Relaxed structures from a DFT study of interstitial O in amorphous Ga-Zn oxide (Ga:Zn = 1:5)

They can include metastable forms and reference structures, such as a clean host or a free molecule. Learned potentials proposed many of the starting structures, and made any amorphous part.

A periodic cell (Ga12O79Zn60), relaxed in r2SCAN:
151
Lattice="12.4633 0 0 0 12.4633 0 0 0 12.4633" pbc="T T T"
O 7.225 3.277 0.104
O 2.079 4.425 0.122
O 7.026 7.511 0.083
O 6.27 0.087 0.582
O 7.786 6.376 0.69
Zn 0.338 4.989 0.919
O 0.36 9.296 0.889
O 5.131 9.619 0.868
O 2.835 11.665 0.872
O 3.277 6.862 1.04
Zn 10.808 9.905 1.134
O 4.577 2.674 1.191
Zn 2.685 2.904 1.221
O 11.835 3.384 1.163
Zn 12.146 7.507 1.156
Zn 7.194 9.24 1.161
Zn 7.345 1.587 1.273
O 10.194 7.975 1.254
Zn 9.901 3.745 1.387
Zn 4.803 11.57 1.424
Zn 10.252 0.413 1.552
Ga 4.328 8.207 1.773
O 12.179 0.64 1.928
O 9.201 1.972 1.998
Zn 1.782 9.854 1.993
Zn 1.692 0.306 2.06
Zn 6.8 5.949 2.261
O 0.486 6.302 2.44
O 10.434 11.119 2.591
Zn 2.414 6.292 2.737
O 1.927 2.098 2.812
Zn 12.436 2.44 2.764
O 10.009 5.112 2.788
O 5.716 7.565 2.759
Zn 5.348 3.084 2.941
Zn 9.603 7.013 2.925
O 2.952 8.642 2.914
O 7.882 9.372 2.943
O 6.863 1.747 3.161
O 1.34 11.201 3.285
O 4.707 11.504 3.368
O 6.073 4.749 3.473
Zn 12.018 11.9 3.534
Zn 9.568 9.807 3.768
Zn 5.572 0.662 4.026
Zn 8.645 2.047 3.958
O 3.003 4.971 3.987
Ga 6.951 8.182 3.995
O 11.191 2.72 4.148
O 7.984 6.674 4.069
Zn 12.261 6.923 4.247
O 10.712 8.11 4.209
Zn 2.944 11.286 4.319
Ga 10.479 4.397 4.417
Zn 2.708 2.141 4.605
O 4.62 2.335 4.648
Zn 3.176 8.127 4.824
Zn 4.691 5.311 4.86
Zn 7.411 5.007 4.991
O 1.541 7.077 5.092
Zn 5.458 10.534 5.061
O 8.873 3.758 5.178
O 11.927 0.185 5.357
Zn 1.633 4.956 5.387
O 2.595 0.321 5.519
O 11.677 5.359 5.459
O 4.692 7.137 5.545
O 3.645 9.889 5.496
O 6.706 9.094 5.611
O 8.886 0.959 5.661
O 9.65 10.262 5.685
Zn 12.05 2.216 5.799
O 1.399 3.028 5.785
Zn 10.168 12.062 5.753
O 5.822 12.298 5.777
Zn 10.57 8.449 6.14
O 5.977 4.556 6.273
Zn 5.544 2.706 6.413
Zn 0.974 12.289 6.495
Zn 4.138 0.291 6.715
Zn 7.404 0.251 6.808
Ga 5.789 7.86 6.791
Zn 9.087 2.639 6.851
Zn 1.273 7.209 6.999
Zn 8.266 9.705 7.007
O 11.006 2.996 7.329
O 12.038 8.107 7.31
Zn 11.814 4.881 7.436
Zn 3.171 9.919 7.365
O 7.238 2.113 7.515
Zn 2.166 2.531 7.507
O 1.419 5.284 7.475
O 4.099 2.052 7.567
O 7.01 6.79 7.604
O 9.343 8.288 7.748
O 1.371 10.87 7.732
O 7.318 11.092 7.898
O 0.951 1.119 8.061
Zn 6.071 5.186 8.141
O 2.405 8.298 8.142
O 4.133 11.453 8.122
O 5.191 8.917 8.186
O 4.306 5.79 8.536
Zn 0.644 9.314 8.463
Ga 5.699 10.675 8.655
Zn 11.822 1.945 8.844
Ga 2.673 5.103 8.849
Zn 10.837 7.691 8.944
Zn 8.214 7.102 9.009
Zn 3.898 7.63 9.145
Zn 1.961 12.128 9.073
O 11.436 5.741 9.166
O 10.64 0.479 9.363
Zn 7.021 2.007 9.424
O 2.508 3.346 9.37
Zn 4.002 1.951 9.525
O 8.823 2.882 9.994
O 7.278 5.38 10.024
O 12.417 8.494 10.04
O 3.197 0.414 10.314
O 7.773 0.43 10.447
O 5.515 2.576 10.446
O 2.212 6.069 10.402
Zn 0.395 6.65 10.432
Ga 9.426 1.217 10.538
O 9.372 7.615 10.491
O 5.741 10.76 10.502
O 12.117 2.962 10.559
Zn 11.067 4.57 10.679
Zn 11.428 11.941 10.806
O 0.894 11.496 10.909
Zn 1.544 3.248 11.022
O 4.504 7.597 10.967
Ga 8.113 4.135 11.167
Zn 6.054 6.401 11.158
Zn 9.219 9.339 11.227
Zn 5.077 9.289 11.431
Zn 0.248 9.692 11.471
Ga 6.952 11.718 11.564
O 10.795 10.333 11.688
Ga 2.241 0.032 11.789
O 4.878 5.025 11.883
O 9.657 4.687 12.029
Ga 3.249 5.857 11.968
O 10.448 0.827 12.064
Ga 5.419 3.287 12.139
O 11.928 6.217 12.086
O 7.958 10.314 12.215
O 1.585 1.685 12.349
Zn 9.728 6.676 12.256
Zn 12.049 1.925 12.364

A periodic cell (Ga12O79Zn60), relaxed in HSE06:
151
Lattice="12.4633 0 0 0 12.4633 0 0 0 12.4633" pbc="T T T"
O 7.223 3.277 0.091
O 2.095 4.421 0.119
O 7 7.502 0.098
O 6.29 0.078 0.582
O 7.744 6.395 0.693
O 2.885 11.761 0.835
Zn 0.369 4.975 0.925
O 0.332 9.248 0.902
O 5.11 9.618 0.878
O 3.289 6.864 1.02
Zn 12.092 7.454 1.119
Zn 10.793 9.879 1.142
O 4.586 2.685 1.177
Zn 2.691 2.87 1.199
O 11.838 3.385 1.169
O 10.169 7.954 1.246
Zn 7.18 9.247 1.165
Zn 7.348 1.592 1.268
Zn 9.908 3.749 1.4
Zn 4.797 11.588 1.417
Zn 10.273 0.419 1.553
Ga 4.327 8.2 1.77
O 12.191 0.621 1.943
Zn 1.692 0.262 2.04
O 9.207 1.965 2.003
Zn 1.653 9.677 2.148
Zn 6.785 5.967 2.283
O 0.482 6.307 2.432
O 10.443 11.109 2.593
Zn 2.412 6.321 2.739
O 1.938 2.065 2.795
Zn 12.452 2.424 2.754
O 10.008 5.112 2.802
O 5.713 7.587 2.767
Zn 5.352 3.077 2.936
Zn 9.605 7.011 2.946
O 2.942 8.537 2.943
O 7.892 9.368 2.944
O 6.859 1.738 3.152
O 1.347 11.159 3.285
O 4.714 11.493 3.367
O 6.076 4.74 3.472
Zn 12.028 11.89 3.538
Zn 9.569 9.817 3.78
Zn 5.574 0.653 4.026
Zn 8.631 2.035 3.955
O 3.008 4.999 3.989
Ga 6.957 8.19 3.994
O 7.97 6.675 4.064
O 11.225 2.735 4.15
O 10.719 8.113 4.211
Zn 12.258 6.9 4.25
Zn 2.961 11.287 4.313
Ga 10.479 4.387 4.421
Zn 2.706 2.126 4.592
O 4.618 2.321 4.634
Zn 4.702 5.312 4.85
Zn 3.188 8.102 4.874
Zn 7.413 5 4.989
O 1.53 7.077 5.111
Zn 5.454 10.534 5.077
O 8.871 3.746 5.164
O 11.93 0.182 5.354
Zn 1.659 4.962 5.399
O 2.598 0.309 5.516
O 11.641 5.372 5.47
O 3.64 9.884 5.497
O 4.719 7.131 5.557
O 6.715 9.096 5.606
O 8.886 0.95 5.663
O 9.663 10.268 5.694
Zn 12.061 2.23 5.805
O 1.415 3.034 5.777
Zn 10.179 12.069 5.775
O 5.828 12.299 5.776
Zn 10.579 8.457 6.145
O 5.976 4.539 6.265
Zn 5.538 2.695 6.402
Zn 0.977 12.292 6.488
Zn 4.14 0.281 6.72
Zn 7.401 0.248 6.813
Zn 9.074 2.637 6.838
Ga 5.822 7.856 6.788
Zn 1.261 7.212 7.013
Zn 8.284 9.71 7.015
O 10.993 3.01 7.323
O 12.043 8.134 7.321
Zn 11.796 4.896 7.44
Zn 3.162 9.945 7.369
O 7.234 2.105 7.52
Zn 2.165 2.529 7.502
O 1.419 5.291 7.478
O 4.092 2.046 7.551
O 7.037 6.769 7.577
O 1.367 10.887 7.741
O 9.349 8.286 7.755
O 7.334 11.089 7.906
O 0.912 1.144 8.038
Zn 6.061 5.196 8.115
O 2.415 8.311 8.134
O 4.173 11.432 8.107
O 5.24 8.897 8.192
O 4.303 5.795 8.525
Zn 0.659 9.319 8.47
Ga 5.72 10.657 8.657
Zn 11.791 1.971 8.846
Ga 2.675 5.112 8.844
Zn 8.23 7.076 8.998
Zn 10.846 7.711 8.954
Zn 3.917 7.637 9.126
Zn 1.87 12.165 9.087
O 11.44 5.77 9.165
O 10.638 0.485 9.374
Zn 7.028 1.991 9.433
O 2.513 3.358 9.353
Zn 4.006 1.963 9.507
O 8.813 2.872 10.006
O 7.29 5.391 10.033
O 12.432 8.522 10.059
O 3.169 0.431 10.266
O 5.515 2.565 10.443
O 2.218 6.061 10.399
Zn 0.415 6.68 10.422
O 7.785 0.416 10.455
Ga 9.425 1.217 10.546
O 12.111 3 10.548
O 9.362 7.632 10.494
O 5.743 10.757 10.502
Zn 11.095 4.63 10.72
Zn 11.422 11.95 10.823
O 0.891 11.52 10.923
Zn 1.544 3.272 11.002
O 4.503 7.611 10.952
Ga 8.117 4.136 11.164
Zn 6.041 6.402 11.155
Zn 9.226 9.365 11.212
Zn 5.054 9.302 11.442
Zn 0.258 9.721 11.497
Ga 6.952 11.71 11.563
O 10.799 10.342 11.703
Ga 2.26 0.072 11.766
O 4.872 5.018 11.858
O 9.643 4.701 12.037
Ga 3.252 5.852 11.962
O 10.458 0.842 12.064
Ga 5.423 3.29 12.127
O 11.956 6.171 12.061
O 7.948 10.303 12.208
O 1.573 1.71 12.312
Zn 12.046 1.963 12.336
Zn 9.642 6.684 12.253

A periodic cell (Ga12O79Zn60, charge -1, net moment 1 μB), relaxed in r2SCAN:
151
Lattice="12.4633 0 0 0 12.4633 0 0 0 12.4633" pbc="T T T"
O 7.22 3.188 0.042
O 8.177 10.734 0.012
O 2.123 4.416 0.135
O 7.273 6.082 0.396
O 6.181 0.2 0.554
O 2.842 11.787 0.845
O 0.188 9.189 0.947
O 5.133 9.688 0.89
Zn 0.429 4.958 0.976
O 3.386 6.825 1.042
Zn 11.906 7.362 1.03
Zn 10.66 9.855 1.111
O 4.569 2.645 1.213
Zn 2.673 2.844 1.204
O 11.832 3.392 1.176
O 10.008 7.89 1.238
Zn 7.365 1.597 1.295
Zn 7.228 9.561 1.283
Zn 9.904 3.803 1.38
Zn 4.743 11.618 1.387
Zn 10.238 0.394 1.531
Ga 4.311 8.283 1.752
O 12.163 0.598 1.954
O 9.225 1.991 1.994
Zn 1.658 0.227 2.073
Zn 6.603 5.98 2.125
Zn 1.494 9.566 2.216
O 0.481 6.362 2.412
O 10.409 11.093 2.58
Zn 2.425 6.332 2.722
O 5.697 7.629 2.745
O 1.906 2.046 2.805
Zn 12.412 2.401 2.758
O 10.055 5.117 2.821
Zn 5.356 3.09 2.937
O 2.913 8.544 2.94
Zn 9.591 6.992 2.984
O 7.83 9.495 3.074
O 6.885 1.762 3.182
O 1.309 11.107 3.315
O 6.038 4.784 3.439
O 4.704 11.5 3.358
Zn 11.986 11.865 3.541
Zn 9.573 9.817 3.814
Zn 5.572 0.658 4.002
Zn 8.683 2.058 3.957
O 2.974 5.005 3.997
O 7.96 6.693 4.04
Ga 6.921 8.19 4.007
O 11.191 2.702 4.17
Zn 12.286 6.923 4.226
O 10.731 8.117 4.21
Zn 2.957 11.26 4.3
Ga 10.507 4.389 4.443
Zn 2.701 2.116 4.59
O 4.61 2.33 4.622
Zn 7.398 5.019 4.935
Zn 4.671 5.301 4.867
Zn 3.197 8.115 4.878
O 1.537 7.117 5.127
Zn 5.48 10.538 5.081
O 8.874 3.784 5.173
O 11.944 0.175 5.353
Zn 1.604 4.963 5.392
O 2.624 0.293 5.515
O 11.719 5.359 5.464
O 4.744 7.141 5.526
O 3.662 9.889 5.522
O 6.715 9.088 5.645
O 8.908 0.979 5.67
O 9.721 10.275 5.711
Zn 12.057 2.208 5.827
O 1.403 3.018 5.769
Zn 10.182 12.085 5.789
O 5.849 12.313 5.756
O 5.978 4.539 6.239
Zn 10.644 8.451 6.153
Zn 5.53 2.695 6.389
Zn 0.999 12.271 6.471
Zn 4.162 0.248 6.735
Zn 7.419 0.252 6.808
Zn 9.075 2.673 6.85
Ga 5.822 7.826 6.815
Zn 1.323 7.225 7.041
Zn 8.309 9.684 6.989
O 10.992 3.038 7.323
O 12.094 8.138 7.347
Zn 3.246 9.939 7.429
O 4.081 2.033 7.534
O 7.235 2.126 7.495
Zn 2.151 2.523 7.496
Zn 11.819 4.92 7.47
O 1.448 5.29 7.473
O 7.082 6.736 7.535
O 9.393 8.272 7.707
O 1.418 10.881 7.736
O 7.392 11.086 7.877
O 0.863 1.152 8.016
Zn 6.136 5.152 8.133
O 4.287 11.42 8.134
O 2.49 8.304 8.185
O 5.297 8.856 8.257
O 4.353 5.797 8.445
Zn 0.716 9.32 8.496
Ga 5.817 10.621 8.707
Ga 2.743 5.089 8.816
Zn 11.779 2.031 8.877
Zn 8.232 7.114 8.963
Zn 10.85 7.746 9.003
Zn 1.725 12.172 9.12
O 11.47 5.802 9.172
Zn 3.975 7.601 9.226
O 2.512 3.34 9.344
O 10.669 0.492 9.371
Zn 7.03 2.009 9.4
Zn 3.969 1.896 9.487
O 7.288 5.296 9.946
O 8.842 2.879 9.978
O 0.02 8.512 10.066
O 3.092 0.386 10.244
O 7.793 0.427 10.386
O 2.301 6.071 10.363
Zn 0.497 6.672 10.375
O 9.336 7.677 10.44
Ga 9.431 1.223 10.526
O 5.498 2.348 10.46
O 5.966 10.632 10.547
O 12.088 3.075 10.557
Zn 11.106 4.763 10.818
Zn 11.33 11.875 10.832
Zn 1.536 3.321 11.002
O 4.637 7.463 11.031
O 0.818 11.499 10.954
Ga 8.131 4.115 11.162
Zn 6.1 6.186 11.248
Zn 8.985 9.366 11.342
Zn 5.579 9.029 11.515
Zn 0.204 9.679 11.54
Ga 6.959 11.819 11.591
O 4.78 4.807 11.683
O 10.727 10.236 11.654
Ga 2.199 0.068 11.773
Ga 3.304 5.838 11.953
O 12.125 6.104 12.029
O 10.451 0.839 12.059
Ga 5.402 3.141 12.113
O 9.594 4.81 12.068
O 7.364 8.313 12.204
O 1.541 1.732 12.293
Zn 12.018 1.99 12.306
Zn 9.044 6.808 12.289

A periodic cell (Ga12O79Zn60, charge -1, net moment 1 μB), relaxed in HSE06:
151
Lattice="12.4633 0 0 0 12.4633 0 0 0 12.4633" pbc="T T T"
O 7.239 3.188 0.032
O 2.162 4.435 0.119
O 7.386 6.043 0.515
O 6.225 0.144 0.565
O 2.864 11.817 0.833
Zn 0.457 4.967 0.939
O 0.204 9.188 0.938
O 5.106 9.667 0.898
O 3.352 6.847 1.043
Zn 11.921 7.368 1.03
Zn 10.673 9.859 1.108
O 4.598 2.664 1.192
Zn 2.701 2.856 1.184
O 11.847 3.409 1.17
O 10.018 7.9 1.227
Zn 7.21 9.402 1.214
Zn 7.356 1.595 1.282
Zn 9.914 3.805 1.382
Zn 4.759 11.605 1.395
Zn 10.265 0.425 1.54
Ga 4.295 8.268 1.771
O 12.178 0.613 1.965
O 9.222 1.992 2.002
Zn 1.669 0.241 2.058
Zn 6.645 5.98 2.225
Zn 1.496 9.566 2.22
O 0.473 6.351 2.406
O 10.423 11.1 2.579
Zn 12.438 2.421 2.746
Zn 2.413 6.323 2.721
O 5.695 7.636 2.75
O 1.931 2.059 2.789
O 10.042 5.117 2.828
Zn 5.356 3.078 2.942
Zn 9.586 6.993 2.98
O 2.905 8.542 2.954
O 7.862 9.422 3.008
O 6.875 1.744 3.168
O 1.322 11.119 3.296
O 4.707 11.493 3.364
O 6.031 4.758 3.487
Zn 12.003 11.872 3.538
Zn 9.568 9.822 3.794
Zn 5.573 0.649 4.017
Zn 8.656 2.049 3.955
O 2.969 5.016 4.012
O 7.938 6.673 4.032
Ga 6.931 8.19 4.001
O 11.223 2.72 4.164
Zn 12.273 6.909 4.22
O 10.72 8.111 4.208
Zn 2.958 11.256 4.3
Ga 10.499 4.38 4.438
Zn 2.703 2.107 4.586
O 4.612 2.315 4.63
Zn 4.669 5.295 4.887
Zn 3.19 8.105 4.886
Zn 7.391 5.005 4.979
O 1.52 7.12 5.123
Zn 5.462 10.532 5.087
O 8.873 3.769 5.17
O 11.938 0.168 5.358
Zn 1.6 4.96 5.397
O 2.618 0.285 5.516
O 11.694 5.36 5.462
O 4.741 7.139 5.53
O 3.65 9.883 5.521
O 6.712 9.085 5.627
O 8.899 0.963 5.669
O 9.697 10.274 5.696
Zn 12.06 2.214 5.824
O 1.412 3.011 5.773
Zn 10.183 12.079 5.793
O 5.848 12.3 5.765
Zn 10.623 8.459 6.148
O 5.972 4.53 6.28
Zn 5.526 2.69 6.404
Zn 0.994 12.275 6.478
Zn 4.159 0.237 6.735
Zn 7.411 0.242 6.819
Zn 9.066 2.654 6.843
Ga 5.827 7.821 6.804
Zn 1.294 7.226 7.03
Zn 8.302 9.684 6.989
O 10.986 3.033 7.32
O 12.079 8.161 7.336
Zn 3.221 9.943 7.42
O 4.081 2.013 7.539
O 7.233 2.102 7.515
Zn 2.157 2.506 7.495
Zn 11.801 4.916 7.461
O 1.427 5.293 7.465
O 7.079 6.734 7.531
O 9.379 8.27 7.716
O 1.41 10.891 7.746
O 7.383 11.073 7.893
O 0.86 1.151 8.021
O 4.282 11.4 8.126
Zn 6.113 5.18 8.168
O 2.468 8.304 8.167
O 5.299 8.841 8.247
O 4.321 5.798 8.432
Zn 0.71 9.322 8.486
Ga 5.803 10.604 8.702
Ga 2.716 5.093 8.803
Zn 11.771 2.028 8.873
Zn 8.236 7.086 8.971
Zn 10.855 7.75 8.987
Zn 1.735 12.184 9.124
O 11.46 5.813 9.16
Zn 3.96 7.597 9.194
O 2.514 3.346 9.327
O 10.653 0.503 9.382
Zn 7.028 1.992 9.428
Zn 3.978 1.916 9.495
O 8.824 2.876 9.986
O 7.296 5.359 9.994
O 0.017 8.532 10.067
O 3.116 0.394 10.239
O 7.792 0.419 10.429
O 5.493 2.458 10.442
O 2.27 6.035 10.358
Zn 0.489 6.695 10.376
O 9.352 7.679 10.448
Ga 9.423 1.229 10.541
O 12.106 3.086 10.544
O 5.928 10.626 10.541
Zn 11.119 4.765 10.801
Zn 11.357 11.914 10.84
Zn 1.552 3.352 10.996
O 4.53 7.471 11.027
O 0.84 11.525 10.954
Ga 8.132 4.131 11.158
Zn 9.057 9.369 11.27
Zn 6.172 6.326 11.36
Zn 5.431 9.064 11.507
Zn 0.219 9.707 11.537
Ga 6.972 11.76 11.597
O 10.756 10.281 11.663
Ga 2.226 0.091 11.765
O 4.863 4.916 11.772
Ga 3.341 5.901 11.922
O 9.612 4.794 12.049
O 12.119 6.114 12.022
O 10.464 0.864 12.06
Ga 5.426 3.219 12.113
O 7.185 8.097 12.141
O 1.557 1.745 12.28
Zn 12.035 2.02 12.292
Zn 9.11 6.79 12.28
O 8.134 10.582 12.41

A periodic cell (Ga12O79Zn60, charge -1, net moment 1 μB), relaxed in r2SCAN:
151
Lattice="12.4633 0 0 0 12.4633 0 0 0 12.4633" pbc="T T T"
O 7.286 3.27 0.138
O 2.27 4.497 0.112
O 7.253 7.124 0.402
O 6.375 0.036 0.575
O 5.126 9.621 0.819
Zn 0.513 4.954 0.943
O 3.221 7.079 0.941
O 0.29 9.171 0.855
O 2.983 11.928 0.858
Zn 11.962 7.374 0.99
Zn 7.21 9.073 0.987
Zn 10.812 9.872 1.049
O 4.613 2.611 1.145
Zn 2.728 2.917 1.231
O 11.892 3.416 1.227
O 10.082 7.915 1.193
Zn 7.424 1.551 1.251
Zn 9.953 3.792 1.448
Zn 4.852 11.614 1.404
Zn 10.309 0.399 1.556
Zn 6.264 5.966 1.61
Ga 4.268 8.346 1.819
O 12.21 0.624 2.004
O 9.269 1.975 2.036
Zn 1.701 0.235 2.071
Zn 1.468 9.544 2.226
O 0.447 6.35 2.397
O 10.452 11.074 2.53
Zn 2.378 6.418 2.612
O 1.967 2.058 2.789
Zn 0.01 2.42 2.823
O 5.553 7.503 2.818
O 7.829 9.354 2.825
Zn 5.402 3.031 2.894
O 10.049 5.091 2.876
Zn 9.624 6.984 2.945
O 2.876 8.556 3.015
O 6.885 1.666 3.132
O 6.159 4.78 3.07
O 1.344 11.11 3.27
O 4.706 11.432 3.359
Zn 12.016 11.843 3.568
Zn 9.517 9.787 3.682
O 3.078 5.082 3.762
Ga 6.962 8.121 3.859
Zn 5.586 0.588 3.998
Zn 8.642 1.967 3.959
O 10.772 8.152 4.126
O 8.082 6.741 4.153
Zn 12.237 6.839 4.22
O 11.37 2.742 4.317
Zn 2.933 11.249 4.326
O 4.635 2.255 4.55
Ga 10.493 4.349 4.505
Zn 4.812 5.422 4.471
Zn 2.722 2.055 4.582
Zn 7.49 4.966 4.591
Zn 3.177 8.027 4.908
Zn 5.475 10.501 5.011
O 8.831 3.665 5.082
O 1.521 6.992 5.125
Zn 1.848 5.004 5.309
O 11.971 0.012 5.388
O 11.472 5.508 5.544
O 6.701 9.053 5.505
O 3.661 9.831 5.475
O 2.593 0.262 5.562
O 4.657 7.008 5.642
O 9.606 10.231 5.604
O 8.877 0.911 5.685
O 1.579 3.16 5.694
Zn 10.186 12.029 5.741
O 5.988 4.444 5.834
O 5.814 12.262 5.785
Zn 12.168 2.235 5.995
Zn 10.564 8.393 6.059
Zn 5.553 2.63 6.305
Ga 5.857 7.867 6.716
Zn 0.978 12.264 6.66
Zn 4.138 0.242 6.752
Zn 7.401 0.206 6.826
Zn 9.016 2.656 6.832
Zn 8.293 9.642 6.937
Zn 1.161 7.192 7.021
O 12.036 8.257 7.291
Zn 3.234 9.823 7.329
O 10.834 3.156 7.363
O 4.112 2.045 7.537
O 7.184 2.09 7.513
Zn 2.183 2.545 7.461
Zn 11.707 4.967 7.461
Zn 5.725 5.236 7.508
O 1.362 5.297 7.484
O 6.971 6.682 7.537
O 0.597 1.469 7.647
O 9.321 8.177 7.659
O 1.529 10.93 7.909
O 7.37 11.014 7.882
O 2.421 8.237 8.113
O 5.213 8.854 8.14
O 4.24 11.367 8.14
Zn 0.691 9.357 8.492
O 4.298 5.695 8.571
Ga 5.8 10.559 8.701
Ga 2.617 5.093 8.818
Zn 11.694 2.135 8.883
Zn 8.2 6.966 8.949
Zn 10.82 7.766 8.937
Zn 3.934 7.574 9.143
O 11.45 5.864 9.186
O 2.468 3.333 9.342
O 10.665 0.542 9.4
Zn 7 2.055 9.448
Zn 2.643 11.445 9.431
Zn 4.023 2.047 9.509
O 8.802 2.855 10.047
O 12.397 8.572 10.057
O 7.475 5.506 10.214
O 7.733 0.397 10.436
O 3.353 0.486 10.359
O 5.509 2.782 10.433
O 2.303 6.088 10.378
Zn 0.509 6.774 10.375
O 9.298 7.71 10.432
O 5.75 10.624 10.529
Ga 9.392 1.176 10.569
O 12.075 3.132 10.583
O 2.684 9.832 10.71
Zn 11.12 4.828 10.839
Zn 11.528 12.021 10.808
Zn 1.527 3.411 11.023
O 4.591 7.529 10.974
Zn 9.392 9.461 11.091
O 0.941 11.669 11.078
Ga 8.197 4.137 11.215
Zn 6.217 6.525 11.22
Zn 4.461 9.439 11.428
Zn 0.591 9.758 11.467
Ga 6.964 11.606 11.549
O 10.93 10.393 11.642
Ga 2.312 0.253 11.811
Ga 3.406 6 11.935
O 12.186 6.095 12.012
O 10.455 0.878 12.088
Ga 5.477 3.35 12.178
O 9.617 4.869 12.168
Zn 9.151 6.837 12.249
O 8.044 10.241 12.165
O 1.561 1.859 12.309
Zn 12.022 2.037 12.327
O 5.096 5.191 12.299

A periodic cell (Ga12O79Zn60, charge -1, net moment 1 μB), relaxed in HSE06:
151
Lattice="12.4633 0 0 0 12.4633 0 0 0 12.4633" pbc="T T T"
O 7.285 3.269 0.13
O 2.268 4.492 0.111
O 7.25 7.114 0.406
O 6.372 0.031 0.573
O 5.122 9.614 0.825
O 2.972 11.936 0.842
Zn 0.513 4.956 0.935
O 3.24 7.062 0.939
O 0.269 9.167 0.874
Zn 11.956 7.366 1.001
Zn 7.21 9.064 1.004
O 4.621 2.615 1.141
Zn 10.784 9.853 1.065
Zn 2.734 2.9 1.214
O 11.887 3.421 1.228
O 10.075 7.903 1.2
Zn 7.416 1.551 1.255
Zn 4.84 11.61 1.397
Zn 9.951 3.794 1.455
Zn 10.319 0.402 1.552
Zn 6.251 5.964 1.618
Ga 4.27 8.335 1.813
O 12.209 0.622 2.015
O 9.266 1.966 2.035
Zn 1.696 0.24 2.065
Zn 1.47 9.544 2.224
O 0.45 6.342 2.398
O 10.446 11.075 2.536
Zn 2.379 6.416 2.611
O 1.97 2.06 2.783
Zn 0.011 2.419 2.815
O 5.567 7.517 2.805
O 7.839 9.34 2.837
Zn 5.408 3.032 2.894
O 10.042 5.09 2.885
Zn 9.618 6.983 2.966
O 2.877 8.543 2.998
O 6.883 1.665 3.132
O 6.155 4.782 3.083
O 1.354 11.11 3.26
O 4.708 11.441 3.355
Zn 12.024 11.83 3.562
Zn 9.517 9.797 3.699
O 3.078 5.096 3.779
Ga 6.962 8.117 3.867
Zn 5.582 0.593 4.004
Zn 8.637 1.963 3.957
O 10.771 8.152 4.134
O 8.072 6.74 4.169
Zn 12.24 6.841 4.225
O 11.386 2.754 4.319
Zn 2.937 11.252 4.324
O 4.635 2.258 4.55
Ga 10.496 4.346 4.504
Zn 4.813 5.413 4.491
Zn 2.722 2.06 4.577
Zn 7.488 4.961 4.6
Zn 3.184 8.029 4.897
Zn 5.47 10.506 5.01
O 8.837 3.662 5.076
O 1.522 7.005 5.126
Zn 1.85 5.013 5.318
O 11.965 12.459 5.381
O 11.47 5.506 5.54
O 6.7 9.06 5.5
O 3.659 9.832 5.472
O 2.594 0.264 5.557
O 4.677 7.027 5.621
O 9.609 10.237 5.618
O 8.877 0.908 5.689
O 1.59 3.164 5.701
Zn 10.19 12.033 5.763
O 5.812 12.265 5.786
O 5.989 4.445 5.855
Zn 12.179 2.258 5.999
Zn 10.568 8.409 6.07
Zn 5.544 2.632 6.309
Zn 0.973 12.271 6.646
Ga 5.862 7.874 6.706
Zn 4.135 0.238 6.75
Zn 7.396 0.215 6.826
Zn 9.015 2.656 6.821
Zn 8.297 9.65 6.948
Zn 1.175 7.201 7.02
O 12.041 8.255 7.292
Zn 3.235 9.826 7.327
O 10.835 3.161 7.363
O 4.112 2.034 7.539
O 7.185 2.092 7.52
Zn 2.185 2.539 7.463
Zn 11.703 4.975 7.461
Zn 5.767 5.238 7.537
O 1.356 5.304 7.487
O 6.971 6.705 7.545
O 0.597 1.467 7.644
O 9.324 8.189 7.673
O 1.52 10.93 7.894
O 7.364 11.021 7.883
O 2.43 8.243 8.122
O 5.22 8.861 8.127
O 4.234 11.364 8.143
O 4.28 5.688 8.524
Zn 0.695 9.351 8.48
Ga 5.795 10.564 8.693
Ga 2.609 5.095 8.813
Zn 11.686 2.126 8.875
Zn 10.828 7.77 8.939
Zn 8.215 6.966 8.952
Zn 3.96 7.553 9.114
O 11.447 5.872 9.188
O 2.471 3.341 9.336
O 10.656 0.538 9.398
Zn 2.605 11.483 9.404
Zn 7.011 2.047 9.458
Zn 4.02 2.052 9.511
O 8.805 2.848 10.058
O 12.407 8.579 10.055
O 7.477 5.495 10.207
O 7.746 0.393 10.449
O 3.325 0.496 10.352
O 5.512 2.772 10.434
O 2.302 6.073 10.378
Zn 0.51 6.776 10.379
O 9.298 7.717 10.44
O 5.773 10.628 10.515
Ga 9.398 1.174 10.57
O 12.078 3.138 10.574
O 2.731 9.827 10.711
Zn 11.122 4.832 10.838
Zn 11.528 12.028 10.812
Zn 1.53 3.408 11.016
O 4.598 7.505 10.951
Zn 9.369 9.472 11.086
O 0.941 11.653 11.058
Ga 8.199 4.134 11.214
Zn 6.221 6.503 11.233
Zn 4.545 9.404 11.417
Zn 0.484 9.771 11.488
Ga 6.968 11.608 11.554
O 10.901 10.404 11.657
Ga 2.29 0.249 11.801
Ga 3.409 5.991 11.929
O 12.185 6.1 12.012
O 10.467 0.884 12.081
Ga 5.48 3.345 12.174
O 9.613 4.866 12.162
Zn 9.146 6.834 12.249
O 8.026 10.233 12.172
O 1.554 1.855 12.302
Zn 12.018 2.062 12.317
O 5.091 5.177 12.296
